Relaxed crystal structures

MgCo2O4 (Cmcm), relaxed in r2SCAN:
{"group": "Cmcm", "cell": {"a": 2.798, "b": 9.139, "c": 9.331}, "sites": [["Mg", "4c", 0, 0.3907, 0.25], ["Co", "8f", 0, 0.1355, 0.0701], ["O", "4c", 0, 0.0434, 0.25], ["O", "8f", 0, 0.2315, 0.611], ["O", "4b", 0, 0.5, 0]]}
